Relaxed surfaces of LaB2Pt6 (R-3m)

Miller indices refer to the conventional cell with roughly a = 5.5 Å, c = 15.6 Å. A slab's termination, or an adsorbate's site, needn't be the most stable one. Unless it was free, the lattice is the bulk crystal's, which may come from another functional.

A (01-12) slab (12 B, 6 La and 36 Pt atoms), relaxed in r2SCAN:
54
Lattice="8.3034 0 0 0.6317 8.2793 0 0 0 28.0279" pbc="T T F"
La 0.656 0.614 8.267
Pt 7.423 3.035 9.021
Pt 3.59 7.172 9.014
Pt 3.713 1.469 9.06
Pt 1.744 3.591 9.064
Pt 8.228 5.638 9.056
Pt 6.25 7.775 9.05
B 5.871 1.594 9.195
B 2.036 5.732 9.194
B 3.212 2.974 10.514
B 7.656 7.097 10.522
Pt 5.33 3.057 10.68
Pt 3.458 5.079 10.671
Pt 7.287 0.977 10.764
Pt 1.524 7.196 10.753
Pt 1.698 1.58 11.15
Pt 6.149 5.689 11.135
La 4.401 0.242 11.824
La 0.592 4.383 11.852
Pt 3.434 3.175 12.72
Pt 7.897 7.32 12.72
Pt 4.206 5.81 13.24
Pt 8.064 1.693 13.293
Pt 6.126 3.754 13.26
B 6.381 5.899 13.295
Pt 2.285 7.911 13.275
B 1.919 1.791 13.351
B 7.653 3.258 14.733
B 3.812 7.366 14.676
Pt 5.97 7.465 14.735
Pt 3.445 1.247 14.753
Pt 1.525 3.347 14.788
Pt 7.908 5.404 14.768
Pt 6.138 1.837 15.308
Pt 2.297 5.982 15.308
La 0.698 0.636 16.204
La 5.139 4.774 16.176
Pt 7.885 3.468 16.893
Pt 4.033 7.577 16.878
Pt 4.206 1.961 17.275
Pt 8.704 6.1 17.348
Pt 6.747 8.18 17.264
Pt 2.273 4.079 17.357
B 6.379 2.061 17.506
B 2.519 6.183 17.514
B 3.695 3.425 18.834
B 8.163 7.563 18.833
Pt 7.784 1.382 18.978
Pt 2.141 1.986 19.014
Pt 5.806 3.52 18.972
Pt 3.987 5.567 18.964
Pt 6.612 6.122 19.007
Pt 2.018 7.688 18.968
La 4.444 0.264 19.761

A (11-23) slab (10 B, 5 La and 30 Pt atoms), relaxed in r2SCAN:
45
Lattice="6.0906 0 0 2.6147 9.4189 0 0 0 26.9182" pbc="T T F"
Pt 3.713 5.802 7.955
Pt 5.99 2.61 8.073
Pt 7.506 7.098 8.359
B 4.409 3.845 8.479
B 5.382 6.956 8.53
La 4.035 0.52 8.602
Pt 3.776 8.336 8.911
Pt 2.429 3.468 8.954
Pt 6.048 5.044 9.268
Pt 1.091 1.383 10.155
Pt 4.749 2.91 10.524
Pt 6.003 7.604 10.52
La 3.394 5.823 10.879
B 4.353 8.929 10.917
B 2.655 2.676 10.966
Pt 8.393 8.75 11.53
Pt 7.085 3.932 11.559
Pt 3.389 0.752 11.67
Pt 7.054 6.511 12.802
Pt 3.406 3.289 12.909
Pt 4.673 7.977 12.888
B 2.609 7.734 13.449
La 0.861 1.452 13.459
B 1.728 4.588 13.47
Pt 5.755 4.346 14.03
Pt 7.021 9.033 14.009
Pt 3.374 5.812 14.116
Pt 4.424 2.151 15.248
Pt 2.035 3.572 15.389
Pt 3.343 8.391 15.359
B 5.158 0.227 15.952
B 6.074 3.394 16.001
La 7.034 6.499 16.039
Pt 4.425 4.718 16.398
Pt 5.679 9.413 16.394
Pt 0.632 1.521 16.763
Pt 4.379 7.278 17.65
Pt 6.651 3.986 18.007
Pt 7.998 8.854 17.965
La 3.778 2.383 18.317
B 5.046 5.366 18.388
B 6.018 8.478 18.439
Pt 2.922 5.225 18.559
Pt 1.823 0.294 18.846
Pt 6.714 6.52 18.963

A (0001) slab (6 B, 3 La and 18 Pt atoms), relaxed in r2SCAN:
27
Lattice="5.6436 0 0 -2.8218 4.8875 0 0 0 28.8043" pbc="T T F"
Pt 2.822 0 7.782
Pt -1.411 2.444 7.782
Pt 1.411 2.444 7.782
La 0 0 9.225
B 2.822 1.629 9.226
B 0 3.258 9.218
Pt -1.402 2.449 10.704
Pt 1.402 2.449 10.704
Pt 0 4.878 10.704
Pt 1.405 0.811 12.967
Pt 4.239 0.811 12.967
Pt 2.822 3.265 12.967
B 0 0 14.39
B 2.822 1.629 14.414
La 0 3.258 14.402
Pt 1.417 0.818 15.837
Pt 4.227 0.818 15.837
Pt 2.822 3.251 15.837
Pt 0 1.639 18.101
Pt -1.402 4.068 18.101
Pt 1.402 4.068 18.101
B 0 0 19.579
La 2.822 1.629 19.579
B 0 3.258 19.586
Pt 0 1.629 21.022
Pt -1.411 4.073 21.022
Pt 1.411 4.073 21.022

A (02-21) slab (10 B, 5 La and 30 Pt atoms), relaxed in r2SCAN:
45
Lattice="5.6436 0 0 -2.8218 10.4197 0 0 0 26.9004" pbc="T T F"
B 0 10.301 8.027
Pt -1.372 8.765 8.418
Pt 1.372 8.765 8.418
Pt 0.004 3.675 8.466
La 2.822 5.48 8.642
Pt 1.383 1.149 8.776
Pt 4.259 1.148 8.777
Pt 0 6.544 9.064
B 2.822 10.039 9.387
B 0 4.7 10.216
Pt 1.437 3.101 10.725
Pt 4.209 3.101 10.724
Pt 2.821 8.3 10.751
La 0 9.857 11.013
Pt 0 0.744 11.331
Pt -1.428 5.87 11.361
Pt 1.428 5.87 11.361
B 2.822 4.314 11.864
B 2.822 9.455 12.621
Pt 2.823 2.612 13.116
Pt -1.403 7.905 13.146
Pt 1.403 7.905 13.146
La 0 4.064 13.45
Pt 1.403 0.222 13.755
Pt 4.241 0.223 13.755
Pt 2.821 5.516 13.784
B 0 9.092 14.279
B 2.821 3.813 15.037
Pt 1.428 2.257 15.539
Pt 4.216 2.257 15.539
Pt 0 7.383 15.569
La 2.822 8.69 15.887
Pt 0.001 10.247 16.149
Pt 1.435 5.026 16.176
Pt 4.206 5.026 16.176
B 0 3.428 16.685
B 0 8.508 17.513
Pt 0 1.583 17.836
Pt -1.383 6.978 18.124
Pt 1.384 6.979 18.123
La 2.821 2.647 18.258
Pt -0.004 4.452 18.434
Pt -1.45 9.782 18.482
Pt 1.449 9.781 18.483
B 2.822 8.246 18.874

A (1 0 -1 10) slab (14 B, 7 La and 42 Pt atoms), relaxed in r2SCAN:
63
Lattice="5.6436 0 0 0 17.0851 0 0 0 27.2104" pbc="T T F"
Pt 2.822 0.446 8.118
Pt 1.404 2.829 8.613
Pt 4.239 2.829 8.613
B 2.822 15.667 8.973
Pt 0 5.137 9.255
La 0 17.062 9.341
B 2.822 1.667 9.822
Pt 1.412 7.44 9.903
Pt 4.232 7.44 9.903
Pt 1.437 14.526 9.984
Pt 4.207 14.526 9.984
B 0 3.136 10.214
Pt 2.822 9.783 10.557
La 2.822 4.697 10.653
Pt 2.822 16.728 10.847
B 0 6.246 11.083
Pt 1.412 12.142 11.319
Pt 4.231 12.142 11.319
Pt 1.386 1.928 11.445
Pt 4.258 1.928 11.445
B 2.822 7.776 11.501
La 0 9.328 11.893
Pt 0 4.241 12.071
Pt 0 14.457 12.299
B 2.822 10.859 12.376
Pt 1.42 6.566 12.734
Pt 4.224 6.566 12.734
B 0 12.414 12.965
Pt 1.395 16.807 13.197
Pt 4.249 16.807 13.197
Pt 2.822 8.834 13.375
La 2.822 13.982 13.605
Pt 2.822 2.044 13.835
Pt 1.395 11.157 14.013
Pt 4.249 11.157 14.013
B 0 15.549 14.245
Pt 1.42 4.312 14.476
Pt 4.224 4.312 14.476
B 2.822 0.019 14.835
Pt 0 13.507 14.912
Pt 0 6.637 15.139
La 0 1.551 15.317
B 2.822 3.103 15.709
Pt 1.386 8.951 15.766
Pt 4.258 8.951 15.766
Pt 1.412 15.821 15.891
Pt 4.231 15.821 15.891
B 0 4.633 16.127
Pt 2.822 11.235 16.363
La 2.822 6.181 16.557
Pt 2.822 1.096 16.653
B 0 7.743 16.996
Pt 1.437 13.438 17.226
Pt 4.207 13.438 17.226
Pt 1.412 3.438 17.307
Pt 4.232 3.438 17.307
B 2.822 9.211 17.388
La 0 10.902 17.87
Pt 0 5.741 17.956
B 2.822 12.297 18.237
Pt 1.404 8.05 18.597
Pt 4.239 8.05 18.597
Pt 2.822 10.432 19.092

A (10-14) slab (8 B, 4 La and 24 Pt atoms), relaxed in r2SCAN:
36
Lattice="5.6436 0 0 0 8.3034 0 0 0 26.9787" pbc="T T F"
Pt 2.822 0.752 7.93
B 2.822 6.998 8.083
Pt 1.442 5.569 8.665
Pt 4.202 5.569 8.665
La 0 8.191 8.878
Pt 1.404 2.863 9.276
Pt 4.239 2.863 9.276
B 2.822 1.318 9.936
Pt 2.822 7.375 10.199
Pt 0 4.747 10.833
B 0 2.531 10.902
Pt 1.405 1.01 11.552
Pt 4.238 1.01 11.552
La 2.822 3.866 11.879
Pt 1.389 6.678 12.43
Pt 4.254 6.678 12.43
Pt 0 2.913 13.042
B 0 5.102 12.955
Pt 2.822 0.291 13.937
B 2.822 6.405 14.024
Pt 1.433 4.83 14.549
Pt 4.211 4.83 14.549
La 0 7.641 15.099
Pt 1.416 2.194 15.427
Pt 4.227 2.194 15.427
B 2.822 0.673 16.076
Pt 2.822 6.761 16.146
Pt 0 4.133 16.779
B 0 1.887 17.043
Pt 1.418 0.341 17.702
Pt 4.226 0.341 17.702
La 2.822 3.316 18.1
Pt 1.38 5.938 18.313
Pt 4.264 5.938 18.313
B 0 4.51 18.896
Pt 0 2.452 19.049

A (01-12) slab (6 B, 3 La and 18 Pt atoms), relaxed in r2SCAN with the first 9 atoms held:
27
Lattice="5.6436 0 0 0 6.0906 0 0 0 27.2577" pbc="T T F"
La 2.822 3.476 11.949
Pt 0 4.688 12.72
Pt 1.413 0.954 13.246
Pt 4.231 0.954 13.246
B 0 2.614 13.332
B 2.822 1.723 14.696
Pt 1.409 3.383 14.782
Pt 4.235 3.383 14.782
Pt 2.822 5.739 15.308
La 0 0.831 8.232
Pt 2.822 1.459 8.958
Pt 1.446 3.779 9.03
Pt 4.198 3.779 9.03
B 2.822 5.414 9.127
B 0 4.364 10.513
Pt 1.405 6.012 10.71
Pt 4.239 6.012 10.71
Pt 0 2.325 11.124
La 0 0.919 16.225
Pt 2.822 2.031 16.856
Pt 1.449 4.416 17.317
Pt 4.194 4.416 17.317
B 2.822 6.062 17.521
B 0 5.036 18.804
Pt 0 2.909 18.911
Pt 1.362 0.591 18.953
Pt 4.282 0.591 18.953

A (0 1 -1 11) slab (16 B, 8 La and 48 Pt atoms), relaxed in r2SCAN with the first 31 atoms held:
72
Lattice="5.6436 0 0 2.8218 18.6451 0 0 0 27.8428" pbc="T T F"
Pt 1.413 2.309 11.93
Pt 4.231 2.309 11.93
Pt 4.231 10.764 11.867
Pt 7.056 10.764 11.867
B 5.644 15.073 12.112
Pt 2.822 8.418 12.54
La 2.822 13.51 12.573
Pt 2.822 18.602 12.605
B 5.644 11.947 13.033
Pt 1.409 6.066 13.216
Pt 4.235 6.066 13.216
Pt 4.231 16.256 13.278
Pt 7.056 16.256 13.278
B 2.822 10.375 13.461
Pt 5.644 3.72 13.889
La 5.644 8.812 13.921
Pt 5.644 13.905 13.954
B 2.822 7.25 14.382
Pt 1.413 1.368 14.564
Pt 4.231 1.368 14.564
Pt 4.235 11.559 14.627
Pt 7.053 11.559 14.627
B 5.644 5.677 14.81
Pt 5.644 17.668 15.238
La 2.822 4.115 15.27
Pt 2.822 9.207 15.303
B 5.644 2.552 15.731
Pt 4.231 15.316 15.913
Pt 7.056 15.316 15.913
Pt 1.413 6.861 15.976
Pt 4.231 6.861 15.976
Pt 1.408 6.232 7.904
Pt 4.236 6.232 7.903
Pt 2.822 3.736 8.41
B 5.644 7.311 9.034
Pt 1.414 1.393 9.118
Pt 4.229 1.393 9.118
La 2.822 9.091 9.293
B 2.823 5.657 9.389
La 5.644 4.099 9.724
Pt 2.822 17.727 9.795
B 2.822 2.605 10.266
Pt 5.644 9.089 10.277
Pt 4.236 15.415 10.48
Pt 7.052 15.415 10.479
B 5.644 1.062 10.729
Pt 1.412 6.82 10.65
Pt 4.232 6.82 10.651
Pt 5.644 13.107 11.167
La 5.643 18.172 11.201
Pt 2.822 4.546 11.287
B 2.821 16.607 11.638
B 2.822 1.015 16.207
Pt 2.822 13.066 16.522
Pt 5.644 4.531 16.673
La 2.822 18.096 16.66
B 5.644 16.56 17.119
Pt 4.203 10.758 17.184
Pt 7.084 10.759 17.184
Pt 1.407 2.21 17.359
Pt 4.237 2.21 17.36
Pt 5.644 8.578 17.558
B 2.822 15.023 17.566
La 5.644 13.472 18.067
Pt 5.644 18.544 18.05
B 2.821 11.92 18.384
Pt 4.232 16.233 18.722
Pt 7.056 16.233 18.722
B 5.644 10.296 18.757
Pt 2.822 13.907 19.381
Pt 4.251 11.468 19.873
Pt 7.036 11.468 19.873
